Relaxed structures from a DFT study of a vacancy of Ti in free-standing monolayer TiS3

They can include metastable forms and reference structures, such as a clean host or a free molecule. Learned potentials proposed many of the starting structures, and made any amorphous part.

A slab (S144Ti47, charge -1, net moment 3 μB), relaxed in r2SCAN+rVV10:
191
Lattice="20.407 0 0 0 20.027 0 0 0 22" pbc="T T F"
S 0 1.477 8.136
S 3.369 1.47 8.13
S 6.781 1.476 8.099
S 10.203 1.476 8.092
S 13.626 1.476 8.099
S 17.038 1.469 8.131
S -0.001 3.512 8.09
S 3.4 3.505 8.112
S 6.8 3.51 8.107
S 10.203 3.511 8.104
S 13.606 3.51 8.107
S 17.006 3.504 8.112
S 0 6.483 8.099
S 3.402 6.483 8.094
S 6.803 6.481 8.097
S 10.203 6.482 8.098
S 13.604 6.481 8.097
S 17.005 6.482 8.094
S 0 8.52 8.083
S 3.409 8.52 8.091
S 6.806 8.517 8.098
S 10.204 8.517 8.1
S 13.601 8.517 8.098
S 16.998 8.519 8.091
S -0.001 11.49 8.084
S 3.408 11.491 8.09
S 6.805 11.493 8.099
S 10.203 11.492 8.101
S 13.601 11.492 8.099
S 16.998 11.49 8.091
S 0 13.526 8.098
S 3.402 13.528 8.095
S 6.802 13.528 8.097
S 10.203 13.528 8.098
S 13.604 13.528 8.097
S 17.004 13.527 8.094
S -0.001 16.497 8.09
S 3.4 16.506 8.11
S 6.8 16.499 8.107
S 10.203 16.498 8.104
S 13.605 16.499 8.107
S 17.005 16.505 8.111
S -0.001 18.532 8.137
S 3.368 18.541 8.132
S 6.78 18.534 8.099
S 10.203 18.533 8.092
S 13.625 18.534 8.099
S 17.038 18.54 8.131
Ti 1.668 2.488 9.64
Ti 5.08 2.487 9.611
Ti 8.495 2.487 9.599
Ti 11.911 2.487 9.599
Ti 15.326 2.487 9.611
Ti 18.738 2.488 9.641
Ti 1.702 7.506 9.592
Ti 5.1 7.5 9.599
Ti 8.502 7.498 9.601
Ti 11.905 7.498 9.601
Ti 15.307 7.499 9.599
Ti 18.705 7.506 9.592
Ti 1.702 12.503 9.592
Ti 5.099 12.51 9.599
Ti 8.501 12.512 9.601
Ti 11.905 12.511 9.601
Ti 15.307 12.51 9.599
Ti 18.705 12.503 9.592
Ti 1.668 17.521 9.641
Ti 5.08 17.522 9.611
Ti 8.495 17.523 9.599
Ti 11.911 17.523 9.599
Ti 15.326 17.522 9.611
Ti 18.737 17.521 9.641
S 1.711 5.021 10.487
S 5.101 4.999 10.496
S 8.502 4.996 10.494
S 11.905 4.996 10.494
S 15.307 4.998 10.497
S 18.696 5.021 10.487
S 1.704 10.005 10.483
S 5.104 10.005 10.489
S 8.503 10.005 10.493
S 11.903 10.005 10.493
S 15.302 10.005 10.489
S 18.703 10.005 10.483
S 1.711 14.989 10.487
S 5.1 15.011 10.497
S 8.501 15.014 10.494
S 11.904 15.014 10.494
S 15.306 15.011 10.497
S 18.695 14.989 10.487
S 1.686 20.018 10.51
S 5.084 20.018 10.501
S 8.499 20.018 10.486
S 11.905 20.018 10.486
S 15.32 20.018 10.501
S 18.721 20.019 10.513
S 3.394 2.499 11.386
S 6.8 2.492 11.367
S 10.203 2.492 11.362
S 13.607 2.492 11.367
S 17.013 2.499 11.386
S 0 2.585 11.4
S 0 7.517 11.355
S 3.402 7.507 11.362
S 6.802 7.501 11.365
S 10.203 7.5 11.365
S 13.605 7.501 11.365
S 17.005 7.507 11.362
S 0 12.492 11.355
S 3.402 12.502 11.362
S 6.802 12.508 11.365
S 10.203 12.509 11.365
S 13.604 12.508 11.365
S 17.005 12.502 11.362
S 0 17.425 11.4
S 3.394 17.511 11.386
S 6.799 17.518 11.367
S 10.203 17.517 11.362
S 13.606 17.517 11.367
S 17.012 17.511 11.386
Ti 0 5.015 12.24
Ti 0 10.005 12.247
Ti 0 14.995 12.24
Ti 3.392 5.001 12.262
Ti 6.796 4.993 12.259
Ti 10.204 4.992 12.257
Ti 13.611 4.993 12.259
Ti 17.015 5.001 12.262
Ti 3.399 10.005 12.253
Ti 6.8 10.005 12.256
Ti 10.203 10.005 12.257
Ti 13.606 10.005 12.256
Ti 17.007 10.005 12.253
Ti 3.391 15.008 12.262
Ti 6.795 15.017 12.259
Ti 10.203 15.017 12.257
Ti 13.611 15.016 12.259
Ti 17.015 15.009 12.262
Ti 3.338 20.018 12.277
Ti 6.787 20.018 12.256
Ti 10.203 20.018 12.254
Ti 13.619 20.018 12.255
Ti 17.068 20.018 12.275
S 1.687 3.982 13.743
S 18.721 3.981 13.741
S 1.686 16.029 13.741
S 18.72 16.029 13.742
S 5.114 1.005 13.777
S 8.502 1.007 13.756
S 11.902 1.008 13.756
S 15.289 1.004 13.778
S 5.095 3.982 13.765
S 8.502 3.977 13.761
S 11.907 3.977 13.761
S 15.314 3.981 13.764
S 1.709 6.019 13.771
S 5.108 6.017 13.76
S 8.504 6.012 13.758
S 11.901 6.013 13.757
S 15.298 6.016 13.761
S 18.698 6.017 13.772
S 1.699 8.987 13.752
S 5.101 8.987 13.757
S 8.502 8.987 13.758
S 11.905 8.987 13.759
S 15.307 8.986 13.756
S 18.708 8.987 13.752
S 1.699 11.024 13.751
S 5.1 11.023 13.757
S 8.502 11.022 13.759
S 11.904 11.023 13.759
S 15.306 11.022 13.758
S 18.708 11.023 13.751
S 1.708 13.993 13.773
S 5.109 13.993 13.761
S 8.505 13.996 13.757
S 11.902 13.997 13.757
S 15.298 13.993 13.76
S 18.698 13.992 13.772
S 5.093 16.029 13.764
S 8.5 16.031 13.762
S 11.905 16.032 13.762
S 15.312 16.028 13.765
S 5.116 19.006 13.779
S 8.504 19.001 13.754
S 11.903 19.001 13.754
S 15.291 19.005 13.777
S 1.817 0.976 13.906
S 18.576 0.977 13.917
S 1.819 19.034 13.91
S 18.58 19.035 13.914

A slab (S144Ti47, charge -1, net moment 1 μB), relaxed in HSE06:
191
Lattice="20.373 0 0 0 20.0266 0 0 0 22" pbc="T T F"
S 0.004 11.493 8.047
S 20.36 16.502 8.005
S 6.772 1.497 8.055
S 10.186 1.488 8.056
S 13.598 1.487 8.066
S 17.009 1.483 8.116
S 3.378 3.487 8.086
S 6.789 3.522 8.078
S 10.182 3.514 8.063
S 13.578 3.513 8.071
S 16.964 3.511 8.087
S 20.354 3.518 8.069
S 0.005 6.489 8.09
S 3.396 6.481 8.09
S 6.789 6.493 8.071
S 10.186 6.488 8.07
S 13.584 6.487 8.071
S 16.98 6.489 8.075
S -0.001 8.515 8.063
S 3.404 8.507 8.06
S 6.793 8.519 8.078
S 10.186 8.514 8.07
S 13.579 8.513 8.07
S 16.971 8.516 8.068
S 3.411 11.483 8.068
S 6.796 11.494 8.068
S 10.186 11.49 8.068
S 13.578 11.49 8.062
S 16.97 11.483 8.06
S 0.006 13.52 8.082
S 3.402 13.509 8.063
S 6.792 13.519 8.073
S 10.187 13.516 8.064
S 13.583 13.516 8.062
S 16.98 13.51 8.058
S 3.401 16.499 8.086
S 6.792 16.5 8.065
S 10.183 16.495 8.059
S 13.575 16.5 8.058
S 16.953 16.497 8.063
S 0.012 18.525 8.149
S 3.363 18.525 8.114
S 6.776 18.525 8.072
S 10.18 18.521 8.053
S 13.585 18.526 8.059
S 16.987 18.526 8.071
S 0.006 1.495 8.188
S 3.33 1.464 8.172
Ti 8.487 2.499 9.549
Ti 11.89 2.497 9.547
Ti 1.705 12.491 9.55
Ti 15.281 12.502 9.55
Ti 18.672 12.495 9.548
Ti 8.49 17.511 9.548
Ti 11.887 17.513 9.542
Ti 5.084 2.513 9.566
Ti 15.289 2.496 9.569
Ti 18.671 2.514 9.616
Ti 1.7 7.515 9.563
Ti 5.093 7.504 9.566
Ti 8.489 7.501 9.56
Ti 11.886 7.5 9.558
Ti 15.281 7.502 9.56
Ti 18.672 7.511 9.563
Ti 5.096 12.504 9.561
Ti 8.492 12.505 9.557
Ti 11.887 12.505 9.553
Ti 1.66 17.419 9.601
Ti 5.091 17.508 9.564
Ti 15.283 17.516 9.553
Ti 18.661 17.501 9.562
Ti 1.636 2.589 9.668
S 11.884 5.003 10.449
S 1.704 10.005 10.448
S 15.277 10.004 10.449
S 18.674 10.007 10.448
S 1.723 14.962 10.441
S 8.492 15.003 10.446
S 11.884 15.003 10.44
S 15.276 14.999 10.44
S 18.657 14.964 10.429
S 5.145 20.019 10.447
S 8.497 20.016 10.434
S 11.866 20.016 10.428
S 1.71 5.041 10.469
S 5.094 5.013 10.463
S 8.489 5.003 10.451
S 15.277 5.008 10.458
S 18.659 5.043 10.462
S 5.098 10.007 10.455
S 8.491 10.004 10.453
S 11.884 10.004 10.45
S 5.1 15.003 10.455
S 15.243 20.015 10.453
S 18.614 20.007 10.511
S 1.717 0.001 10.555
S 3.434 2.528 11.338
S 6.801 2.5 11.311
S 10.187 2.499 11.299
S 13.573 2.502 11.308
S 16.964 2.514 11.342
S 0.001 7.528 11.315
S 3.399 7.517 11.321
S 6.795 7.505 11.317
S 10.187 7.503 11.313
S 13.58 7.505 11.313
S 16.972 7.517 11.318
S 0.004 12.489 11.302
S 3.399 12.502 11.315
S 6.797 12.504 11.313
S 10.19 12.504 11.309
S 13.582 12.503 11.306
S 16.974 12.495 11.306
S 20.352 17.326 11.274
S 3.414 17.495 11.336
S 6.802 17.504 11.311
S 10.188 17.505 11.298
S 13.575 17.502 11.299
S 16.971 17.489 11.315
S 20.356 2.638 11.361
Ti 3.392 5.005 12.236
Ti 6.791 4.999 12.21
Ti 10.188 4.994 12.203
Ti 13.584 4.995 12.207
Ti 16.978 5.009 12.221
Ti 20.371 5.025 12.216
Ti 0.001 10.009 12.203
Ti 3.396 10.009 12.21
Ti 6.793 10.005 12.209
Ti 10.189 10.003 12.206
Ti 13.584 10.004 12.204
Ti 16.977 10.007 12.204
Ti -0.001 14.981 12.181
Ti 3.399 15.013 12.218
Ti 6.797 15.006 12.205
Ti 10.194 15.009 12.197
Ti 13.588 15.01 12.195
Ti 16.98 15.001 12.195
Ti 3.514 20 12.235
Ti 6.826 19.996 12.196
Ti 10.199 20.006 12.185
Ti 13.579 20.01 12.184
Ti 17.011 20.005 12.191
S 1.126 19.628 12.535
S 1.695 16.092 13.623
S 1.982 0.996 13.727
S 5.24 0.98 13.726
S 8.542 0.997 13.669
S 11.881 0.997 13.673
S 15.217 0.99 13.705
S 1.691 3.991 13.712
S 5.095 3.987 13.706
S 8.488 3.984 13.697
S 11.881 3.982 13.694
S 15.278 3.987 13.703
S 18.681 3.99 13.684
S 1.71 6.032 13.704
S 5.113 6.013 13.712
S 8.498 6.01 13.692
S 11.88 6.008 13.692
S 15.262 6.014 13.702
S 18.657 6.016 13.73
S 1.697 9.018 13.716
S 5.095 8.991 13.692
S 8.491 8.992 13.697
S 11.885 8.991 13.694
S 15.279 8.994 13.694
S 18.674 8.996 13.689
S 1.699 11.046 13.668
S 5.097 11.017 13.702
S 8.494 11.018 13.694
S 11.886 11.018 13.693
S 15.279 11.021 13.692
S 18.677 11.023 13.691
S 5.102 13.989 13.69
S 8.495 13.998 13.693
S 11.883 13.998 13.685
S 15.267 13.997 13.687
S 18.658 13.999 13.701
S 5.109 16.014 13.706
S 8.502 16.023 13.686
S 11.894 16.024 13.684
S 15.293 16.023 13.681
S 18.697 16.026 13.651
S 8.484 19.001 13.7
S 11.856 19 13.685
S 15.201 19.003 13.714
S 1.704 14.065 13.753
S 5.077 18.987 13.754
S 18.366 0.959 13.966
S 18.343 19.031 13.995

A slab (S144Ti47, charge -2, net moment 2 μB), relaxed in r2SCAN+rVV10:
191
Lattice="20.407 0 0 0 20.027 0 0 0 22" pbc="T T F"
S 3.375 1.471 8.106
S 6.789 1.474 8.078
S 10.202 1.475 8.073
S 13.615 1.475 8.078
S 17.029 1.471 8.106
S 20.405 1.457 8.14
S 0.002 3.495 8.064
S 3.401 3.509 8.089
S 6.802 3.51 8.078
S 10.204 3.511 8.076
S 13.607 3.51 8.077
S 17.009 3.509 8.089
S -0.001 6.477 8.073
S 3.403 6.482 8.063
S 6.803 6.48 8.07
S 10.203 6.481 8.071
S 13.603 6.481 8.07
S 17.002 6.483 8.063
S 0.001 8.516 8.051
S 3.409 8.521 8.064
S 6.806 8.517 8.07
S 10.203 8.518 8.072
S 13.6 8.518 8.069
S 16.998 8.521 8.063
S 0 11.493 8.053
S 3.408 11.489 8.063
S 6.806 11.492 8.069
S 10.204 11.492 8.072
S 13.601 11.492 8.07
S 16.998 11.49 8.063
S 0.001 13.532 8.072
S 3.405 13.528 8.065
S 6.805 13.529 8.07
S 10.204 13.529 8.071
S 13.604 13.529 8.07
S 17.004 13.528 8.065
S 3.397 16.502 8.087
S 6.8 16.499 8.077
S 10.203 16.499 8.077
S 13.604 16.499 8.079
S 17.004 16.502 8.088
S 20.404 16.514 8.066
S 3.378 18.54 8.109
S 6.792 18.534 8.077
S 10.206 18.534 8.073
S 13.62 18.535 8.078
S 17.034 18.54 8.109
S 0.003 18.551 8.14
Ti 1.675 2.485 9.624
Ti 5.08 2.488 9.586
Ti 8.495 2.49 9.578
Ti 11.912 2.49 9.578
Ti 15.327 2.49 9.585
Ti 18.732 2.486 9.625
Ti 1.702 7.504 9.566
Ti 5.099 7.499 9.572
Ti 8.501 7.498 9.576
Ti 11.905 7.498 9.575
Ti 15.307 7.5 9.572
Ti 18.705 7.505 9.565
Ti 1.702 12.505 9.566
Ti 5.1 12.51 9.572
Ti 8.502 12.511 9.575
Ti 11.906 12.512 9.576
Ti 15.308 12.511 9.572
Ti 18.705 12.506 9.566
Ti 1.675 17.523 9.626
Ti 5.079 17.52 9.585
Ti 8.495 17.52 9.578
Ti 11.912 17.52 9.578
Ti 15.327 17.521 9.587
Ti 18.732 17.523 9.625
S 1.711 5.028 10.459
S 5.102 5.006 10.469
S 8.502 5.002 10.469
S 11.903 5.002 10.468
S 15.303 5.007 10.468
S 18.694 5.028 10.459
S 1.704 10.005 10.454
S 5.105 10.005 10.461
S 8.504 10.005 10.466
S 11.903 10.005 10.466
S 15.302 10.005 10.461
S 18.703 10.005 10.454
S 1.712 14.981 10.459
S 5.104 15.003 10.468
S 8.504 15.007 10.468
S 11.905 15.008 10.469
S 15.305 15.003 10.469
S 18.696 14.981 10.46
S 1.726 20.02 10.526
S 5.124 20.017 10.483
S 8.51 20.018 10.473
S 11.897 20.019 10.473
S 15.283 20.019 10.484
S 18.679 20.017 10.526
S 6.802 2.502 11.342
S 10.203 2.5 11.337
S 13.604 2.503 11.341
S 0 7.521 11.326
S 3.402 7.511 11.334
S 6.802 7.505 11.337
S 10.203 7.503 11.338
S 13.604 7.505 11.337
S 17.004 7.511 11.334
S 0.001 12.489 11.327
S 3.403 12.498 11.334
S 6.803 12.504 11.337
S 10.204 12.506 11.338
S 13.604 12.505 11.337
S 17.005 12.498 11.335
S 6.803 17.507 11.341
S 10.204 17.51 11.337
S 13.605 17.508 11.342
S 3.403 2.512 11.359
S 17.003 2.513 11.358
S 0 2.59 11.372
S 0.001 17.419 11.373
S 3.405 17.497 11.358
S 17.004 17.497 11.36
Ti 0 5.014 12.21
Ti 3.391 5.001 12.233
Ti 6.795 4.992 12.231
Ti 10.203 4.992 12.23
Ti 13.612 4.993 12.231
Ti 17.015 5.001 12.233
Ti 0 10.005 12.217
Ti 3.399 10.004 12.223
Ti 6.8 10.004 12.228
Ti 10.203 10.005 12.229
Ti 13.607 10.005 12.227
Ti 17.008 10.005 12.223
Ti 0.001 14.996 12.211
Ti 3.393 15.009 12.233
Ti 6.796 15.016 12.231
Ti 10.204 15.018 12.23
Ti 13.613 15.017 12.232
Ti 17.016 15.009 12.234
Ti 3.322 20.022 12.214
Ti 6.781 20.018 12.231
Ti 10.204 20.018 12.231
Ti 13.626 20.018 12.231
Ti 17.085 20.017 12.215
S 8.511 1.008 13.736
S 11.904 1.007 13.738
S 1.682 3.979 13.709
S 5.091 3.98 13.738
S 8.499 3.977 13.737
S 11.905 3.977 13.735
S 15.312 3.982 13.737
S 18.72 3.978 13.707
S 1.712 6.017 13.745
S 5.11 6.017 13.735
S 8.505 6.014 13.731
S 11.902 6.013 13.732
S 15.297 6.018 13.734
S 18.698 6.016 13.749
S 1.698 8.986 13.724
S 5.1 8.986 13.73
S 8.502 8.986 13.732
S 11.905 8.986 13.732
S 15.307 8.987 13.729
S 18.708 8.985 13.722
S 1.699 11.024 13.723
S 5.1 11.023 13.729
S 8.502 11.023 13.732
S 11.905 11.023 13.732
S 15.307 11.024 13.729
S 18.708 11.022 13.725
S 1.712 13.992 13.746
S 5.111 13.991 13.734
S 8.506 13.996 13.732
S 11.903 13.996 13.732
S 15.298 13.992 13.735
S 18.698 13.991 13.746
S 1.686 16.03 13.71
S 5.095 16.028 13.737
S 8.502 16.032 13.735
S 11.907 16.032 13.736
S 15.314 16.029 13.738
S 18.724 16.03 13.71
S 8.503 19.003 13.738
S 11.896 19.002 13.737
S 5.132 1.002 13.766
S 15.287 1.004 13.761
S 5.119 19.006 13.76
S 15.275 19.007 13.765
S 1.893 0.976 13.948
S 18.535 0.973 13.933
S 1.87 19.037 13.926
S 18.512 19.033 13.949

A slab (S144Ti47, charge -2), relaxed in r2SCAN+rVV10:
191
Lattice="20.407 0 0 0 20.027 0 0 0 22" pbc="T T F"
S 20.392 16.494 8.002
S 6.776 1.488 8.065
S 10.199 1.481 8.069
S 13.619 1.482 8.075
S 17.03 1.481 8.116
S 3.385 3.486 8.101
S 6.798 3.524 8.094
S 10.195 3.517 8.078
S 13.595 3.518 8.081
S 16.986 3.52 8.086
S 20.394 3.524 8.071
S 0.001 6.483 8.102
S 3.396 6.471 8.104
S 6.796 6.485 8.083
S 10.201 6.482 8.082
S 13.605 6.483 8.082
S 17.008 6.483 8.087
S 0.001 8.519 8.079
S 3.407 8.508 8.077
S 6.802 8.521 8.093
S 10.2 8.518 8.084
S 13.6 8.519 8.083
S 17.001 8.521 8.08
S 0.005 11.483 8.057
S 3.419 11.474 8.079
S 6.811 11.486 8.078
S 10.207 11.484 8.079
S 13.603 11.486 8.074
S 17 11.475 8.073
S 0.009 13.52 8.087
S 3.409 13.51 8.071
S 6.805 13.522 8.083
S 10.206 13.52 8.075
S 13.608 13.522 8.073
S 17.011 13.512 8.062
S 3.41 16.493 8.089
S 6.81 16.494 8.076
S 10.205 16.492 8.077
S 13.597 16.498 8.073
S 16.976 16.49 8.071
S 0.016 18.528 8.131
S 3.382 18.53 8.104
S 6.797 18.531 8.082
S 10.2 18.529 8.071
S 13.608 18.535 8.075
S 17.016 18.531 8.068
S 3.325 1.454 8.166
S 20.4 1.491 8.176
Ti 5.087 2.503 9.593
Ti 8.5 2.495 9.58
Ti 11.911 2.496 9.577
Ti 15.318 2.498 9.594
Ti 18.7 2.514 9.627
Ti 1.701 7.51 9.596
Ti 5.099 7.5 9.597
Ti 8.502 7.498 9.59
Ti 11.905 7.499 9.587
Ti 15.306 7.502 9.587
Ti 18.703 7.51 9.592
Ti 1.708 12.488 9.576
Ti 5.106 12.502 9.588
Ti 8.508 12.504 9.585
Ti 11.909 12.505 9.582
Ti 15.309 12.502 9.578
Ti 18.705 12.493 9.574
Ti 1.663 17.431 9.608
Ti 5.101 17.51 9.585
Ti 8.506 17.513 9.58
Ti 11.91 17.516 9.577
Ti 15.312 17.522 9.58
Ti 18.692 17.509 9.572
Ti 1.629 2.568 9.69
S 18.692 14.972 10.446
S 1.71 5.025 10.497
S 5.098 5.005 10.492
S 8.5 4.999 10.48
S 11.901 5 10.477
S 15.3 5.005 10.482
S 18.69 5.035 10.484
S 1.707 10.001 10.477
S 5.106 10.004 10.483
S 8.505 10.002 10.481
S 11.904 10.003 10.478
S 15.303 10.004 10.476
S 18.706 10.006 10.475
S 1.729 14.966 10.458
S 5.112 15.005 10.477
S 8.51 15.005 10.474
S 11.908 15.006 10.47
S 15.306 15.002 10.464
S 5.145 20.016 10.47
S 8.507 20.016 10.466
S 11.887 20.018 10.461
S 15.28 20.014 10.481
S 18.659 20.005 10.51
S 1.707 20.02 10.552
S 6.805 2.495 11.35
S 10.199 2.497 11.339
S 13.591 2.502 11.345
S 0.007 12.495 11.338
S 10.209 12.506 11.348
S 13.608 12.506 11.344
S 17.007 12.502 11.342
S 20.389 17.338 11.289
S 6.811 17.506 11.348
S 10.209 17.507 11.341
S 13.607 17.505 11.34
S 17.009 17.496 11.346
S 3.428 2.512 11.373
S 16.991 2.514 11.369
S 20.371 2.619 11.386
S 3.4 7.513 11.363
S 6.803 7.502 11.357
S 10.203 7.502 11.352
S 13.602 7.505 11.352
S 16.999 7.516 11.355
S 20.404 7.524 11.356
S 3.406 12.506 11.351
S 6.809 12.504 11.35
S 3.418 17.502 11.358
Ti 6.798 4.994 12.248
Ti 10.204 4.992 12.241
Ti 13.607 4.993 12.244
Ti 0 10.01 12.243
Ti 3.401 10.008 12.248
Ti 6.804 10.004 12.247
Ti 10.207 10.003 12.244
Ti 13.608 10.005 12.242
Ti 17.006 10.009 12.242
Ti 0.003 14.989 12.209
Ti 3.405 15.018 12.246
Ti 6.811 15.007 12.239
Ti 10.215 15.01 12.236
Ti 13.619 15.015 12.232
Ti 17.017 15.013 12.228
Ti 6.825 19.997 12.232
Ti 10.218 20.004 12.225
Ti 13.62 20.003 12.222
Ti 17.081 19.999 12.237
Ti 3.39 4.997 12.274
Ti 17.006 5.002 12.253
Ti 20.399 5.016 12.256
Ti 3.497 20.001 12.258
S 1.085 19.62 12.556
S 1.927 1.002 13.748
S 8.563 1 13.725
S 11.925 0.999 13.728
S 15.275 0.998 13.741
S 11.897 3.974 13.748
S 18.703 3.977 13.741
S 8.509 6.012 13.746
S 11.9 6.011 13.746
S 5.104 8.984 13.747
S 11.905 8.985 13.747
S 15.305 8.991 13.748
S 18.704 8.992 13.743
S 11.907 11.022 13.75
S 15.307 11.028 13.746
S 18.709 11.03 13.748
S 1.702 11.056 13.72
S 5.103 13.985 13.735
S 8.505 13.993 13.744
S 11.905 13.993 13.736
S 15.298 14.002 13.737
S 18.689 14.005 13.74
S 8.525 16.029 13.739
S 11.927 16.03 13.74
S 15.336 16.039 13.729
S 18.752 16.046 13.696
S 1.71 16.117 13.661
S 11.86 18.993 13.746
S 5.234 0.98 13.78
S 1.685 3.974 13.768
S 5.097 3.975 13.761
S 8.497 3.976 13.752
S 15.3 3.979 13.757
S 1.708 6.031 13.755
S 5.115 6.012 13.766
S 15.292 6.017 13.751
S 18.69 6.018 13.773
S 1.7 9.017 13.776
S 8.505 8.986 13.751
S 5.106 11.02 13.759
S 8.508 11.023 13.75
S 1.7 14.079 13.803
S 5.128 16.021 13.755
S 5.041 18.979 13.8
S 8.471 18.995 13.756
S 15.218 19.003 13.783
S 18.479 0.98 13.951
S 18.43 19.013 13.998

A slab (S144Ti47, charge -2), relaxed in HSE06:
191
Lattice="20.373 0 0 0 20.0266 0 0 0 22" pbc="T T F"
S 20.346 16.509 7.997
S 6.772 1.495 8.057
S 10.188 1.485 8.069
S 13.601 1.477 8.094
S 17.002 1.476 8.133
S 3.385 3.49 8.076
S 6.793 3.522 8.082
S 10.184 3.511 8.076
S 13.578 3.504 8.089
S 16.952 3.506 8.098
S 20.346 3.514 8.056
S 0.006 6.486 8.096
S 3.398 6.481 8.094
S 6.793 6.491 8.077
S 10.191 6.485 8.081
S 13.588 6.482 8.084
S 16.982 6.485 8.084
S 0 8.514 8.067
S 3.407 8.509 8.065
S 6.799 8.518 8.084
S 10.192 8.512 8.081
S 13.583 8.51 8.081
S 16.972 8.514 8.077
S 0.004 11.495 8.051
S 3.413 11.482 8.072
S 6.801 11.494 8.074
S 10.192 11.491 8.078
S 13.581 11.494 8.074
S 16.971 11.485 8.07
S 0.008 13.522 8.088
S 3.404 13.51 8.068
S 6.797 13.521 8.08
S 10.192 13.518 8.075
S 13.587 13.521 8.076
S 16.982 13.514 8.066
S 3.402 16.499 8.079
S 6.794 16.501 8.069
S 10.185 16.498 8.073
S 13.574 16.509 8.078
S 16.941 16.503 8.078
S 0.007 18.533 8.147
S 3.362 18.526 8.107
S 6.777 18.528 8.077
S 10.181 18.525 8.067
S 13.587 18.537 8.088
S 16.98 18.535 8.085
S 3.327 1.466 8.16
S 20.37 1.491 8.184
Ti 5.077 2.511 9.565
Ti 8.487 2.495 9.56
Ti 11.895 2.492 9.568
Ti 15.297 2.486 9.6
Ti 18.665 2.499 9.623
Ti 1.699 7.514 9.569
Ti 5.094 7.503 9.572
Ti 8.494 7.499 9.57
Ti 11.892 7.497 9.573
Ti 15.287 7.498 9.575
Ti 18.673 7.508 9.573
Ti 1.704 12.492 9.556
Ti 5.097 12.505 9.567
Ti 8.496 12.507 9.567
Ti 11.893 12.508 9.567
Ti 15.286 12.506 9.564
Ti 18.673 12.498 9.559
Ti 1.649 17.418 9.593
Ti 5.084 17.511 9.565
Ti 8.489 17.515 9.559
Ti 11.891 17.518 9.564
Ti 15.29 17.528 9.584
Ti 18.651 17.523 9.572
Ti 1.626 2.593 9.658
S 1.724 14.959 10.439
S 18.662 14.965 10.432
S 5.128 20.018 10.45
S 8.483 20.016 10.447
S 1.707 0.003 10.55
S 1.713 5.044 10.467
S 5.096 5.015 10.466
S 8.492 5.004 10.461
S 11.887 5.004 10.464
S 15.281 5.007 10.472
S 18.663 5.043 10.463
S 1.705 10.005 10.452
S 5.101 10.007 10.46
S 8.495 10.004 10.461
S 11.888 10.004 10.461
S 15.28 10.004 10.458
S 18.676 10.007 10.453
S 5.102 15.001 10.458
S 8.495 15.002 10.456
S 11.888 15.001 10.456
S 15.28 14.999 10.454
S 11.856 20.016 10.452
S 15.26 20.013 10.503
S 18.617 20.007 10.527
S 3.427 2.53 11.33
S 6.792 2.501 11.313
S 10.18 2.501 11.311
S 13.569 2.508 11.328
S 20.362 2.638 11.348
S 0.003 7.529 11.321
S 3.4 7.519 11.325
S 6.796 7.506 11.322
S 10.19 7.504 11.323
S 13.585 7.506 11.326
S 16.978 7.517 11.328
S 0.007 12.489 11.308
S 3.4 12.501 11.318
S 6.798 12.503 11.319
S 10.192 12.503 11.319
S 13.587 12.502 11.319
S 16.98 12.496 11.316
S 20.359 17.329 11.265
S 3.405 17.492 11.329
S 6.793 17.502 11.313
S 10.182 17.502 11.311
S 13.573 17.495 11.321
S 16.981 17.484 11.336
S 16.974 2.522 11.361
Ti 3.388 5 12.235
Ti 6.79 4.995 12.213
Ti 10.194 4.989 12.213
Ti 13.596 4.985 12.222
Ti 16.991 4.986 12.231
Ti 20.369 5.013 12.218
Ti 0.001 10.009 12.208
Ti 3.396 10.009 12.212
Ti 6.795 10.004 12.213
Ti 10.194 10.003 12.213
Ti 13.591 10.004 12.213
Ti 16.983 10.007 12.21
Ti 3.394 15.017 12.216
Ti 6.796 15.009 12.208
Ti 10.199 15.012 12.207
Ti 13.6 15.02 12.21
Ti 16.993 15.024 12.206
Ti 20.37 14.99 12.184
Ti 3.479 19.998 12.235
Ti 6.802 19.995 12.2
Ti 10.189 20.002 12.202
Ti 13.583 20.003 12.222
Ti 17.058 20.006 12.321
S 1.075 19.636 12.521
S 1.703 16.102 13.622
S 18.725 16.059 13.648
S 1.947 0.998 13.71
S 5.209 0.977 13.73
S 8.512 0.996 13.675
S 11.843 0.996 13.693
S 15.165 0.999 13.717
S 1.698 3.979 13.711
S 5.097 3.982 13.707
S 8.489 3.98 13.705
S 11.887 3.976 13.708
S 15.294 3.974 13.718
S 18.708 3.953 13.68
S 1.711 6.023 13.708
S 5.11 6.009 13.715
S 8.495 6.007 13.699
S 11.881 6.004 13.704
S 15.271 6.003 13.712
S 18.661 5.991 13.735
S 1.701 9.016 13.72
S 5.097 8.989 13.697
S 8.493 8.991 13.704
S 11.889 8.99 13.703
S 15.284 8.994 13.703
S 18.679 8.993 13.695
S 1.701 11.046 13.674
S 5.099 11.016 13.708
S 8.495 11.018 13.702
S 11.889 11.018 13.703
S 15.284 11.022 13.7
S 18.681 11.024 13.699
S 5.098 13.991 13.691
S 8.491 13.999 13.7
S 11.885 14 13.697
S 15.276 14.01 13.7
S 18.661 14.021 13.705
S 5.113 16.017 13.708
S 8.504 16.026 13.693
S 11.899 16.027 13.699
S 15.307 16.04 13.693
S 8.45 18.999 13.711
S 11.818 18.997 13.712
S 15.166 19.002 13.746
S 1.705 14.074 13.758
S 5.046 18.984 13.756
S 18.379 0.995 14.003
S 18.413 18.99 14.003
